Relaxed structures: MnPt5P

One point defect at a time was put into MnPt5P: Mn vacancy; P interstitial; N interstitial. The perfect cell has 28 atoms. Its lattice was held, and the atoms relaxed.

A neutral Mn vacancy in MnPt5P (P4/mmm), 28-atom cell, spin-polarized, relaxed in r2SCAN:
{"group": "I4/mmm", "cell": {"a": 7.819, "c": 13.871}, "sites": [["Mn", "2b", 0, 0, 0.5], ["Mn", "4c", 0, 0.5, 0], ["P", "8f", 0.25, 0.25, 0.25], ["Pt", "8h", 0.2462, 0.2462, 0], ["Pt", "16n", 0, 0.2484, 0.1448], ["Pt", "16n", 0, 0.2508, 0.3552]]}

A neutral Mn vacancy in MnPt5P (P4/mmm), 28-atom cell, spin-polarized, relaxed in PBEsol:
{"group": "I4/mmm", "cell": {"a": 7.783, "c": 13.704}, "sites": [["Mn", "2b", 0, 0, 0.5], ["Mn", "4c", 0, 0.5, 0], ["P", "8f", 0.25, 0.25, 0.25], ["Pt", "8h", 0.2472, 0.2472, 0], ["Pt", "16n", 0, 0.2492, 0.1443], ["Pt", "16n", 0, 0.2504, 0.3562]]}

A neutral P interstitial in MnPt5P (P4/mmm), 28-atom cell, spin-polarized, relaxed in r2SCAN:
{"group": "Immm", "cell": {"a": 7.819, "b": 7.819, "c": 13.871}, "sites": [["Mn", "4g", 0, 0.2135, 0], ["Mn", "4h", 0, 0.2587, 0.5], ["P", "2d", 0, 0.5, 0], ["P", "8m", 0.2455, 0, 0.2459], ["Pt", "4e", 0.2438, 0.5, 0.5], ["Pt", "4f", 0.2154, 0, 0.5], ["Pt", "4i", 0, 0, 0.1461], ["Pt", "4i", 0, 0, 0.3466], ["Pt", "4j", 0, 0.5, 0.1621], ["Pt", "4j", 0, 0.5, 0.357], ["Pt", "16o", 0.2499, 0.2497, 0.3536]]}

A neutral P interstitial in MnPt5P (P4/mmm), 28-atom cell, spin-polarized, relaxed in PBEsol:
{"group": "Immm", "cell": {"a": 7.783, "b": 7.783, "c": 13.704}, "sites": [["Mn", "4g", 0, 0.2192, 0], ["Mn", "4h", 0, 0.2581, 0.5], ["P", "2d", 0, 0.5, 0], ["P", "8m", 0.2457, 0, 0.2452], ["Pt", "4e", 0.2465, 0.5, 0.5], ["Pt", "4f", 0.2133, 0, 0.5], ["Pt", "4i", 0, 0, 0.1437], ["Pt", "4i", 0, 0, 0.3457], ["Pt", "4j", 0, 0.5, 0.1635], ["Pt", "4j", 0, 0.5, 0.3596], ["Pt", "16o", 0.2494, 0.2507, 0.1453]]}

A neutral N interstitial in MnPt5P (P4/mmm), 28-atom cell, spin-polarized, relaxed in r2SCAN:
{"group": "Immm", "cell": {"a": 7.819, "b": 7.819, "c": 13.871}, "sites": [["Mn", "4e", 0.2457, 0, 0], ["Mn", "4f", 0.2421, 0.5, 0], ["N", "2c", 0, 0, 0.5], ["P", "8l", 0, 0.2541, 0.248], ["Pt", "4g", 0, 0.2462, 0], ["Pt", "4h", 0, 0.2666, 0.5], ["Pt", "4i", 0, 0, 0.1473], ["Pt", "4i", 0, 0, 0.3457], ["Pt", "4j", 0, 0.5, 0.1442], ["Pt", "4j", 0, 0.5, 0.3512], ["Pt", "16o", 0.2499, 0.2498, 0.1464]]}

A neutral N interstitial in MnPt5P (P4/mmm), 28-atom cell, spin-polarized, relaxed in PBEsol:
{"group": "Immm", "cell": {"a": 7.783, "b": 7.783, "c": 13.704}, "sites": [["Mn", "4e", 0.2466, 0, 0], ["Mn", "4f", 0.2499, 0.5, 0], ["N", "2c", 0, 0, 0.5], ["P", "8l", 0, 0.2542, 0.2474], ["Pt", "4g", 0, 0.2479, 0], ["Pt", "4h", 0, 0.2686, 0.5], ["Pt", "4i", 0, 0, 0.1449], ["Pt", "4i", 0, 0, 0.3447], ["Pt", "4j", 0, 0.5, 0.1418], ["Pt", "4j", 0, 0.5, 0.3506], ["Pt", "16o", 0.2498, 0.2502, 0.1454]]}
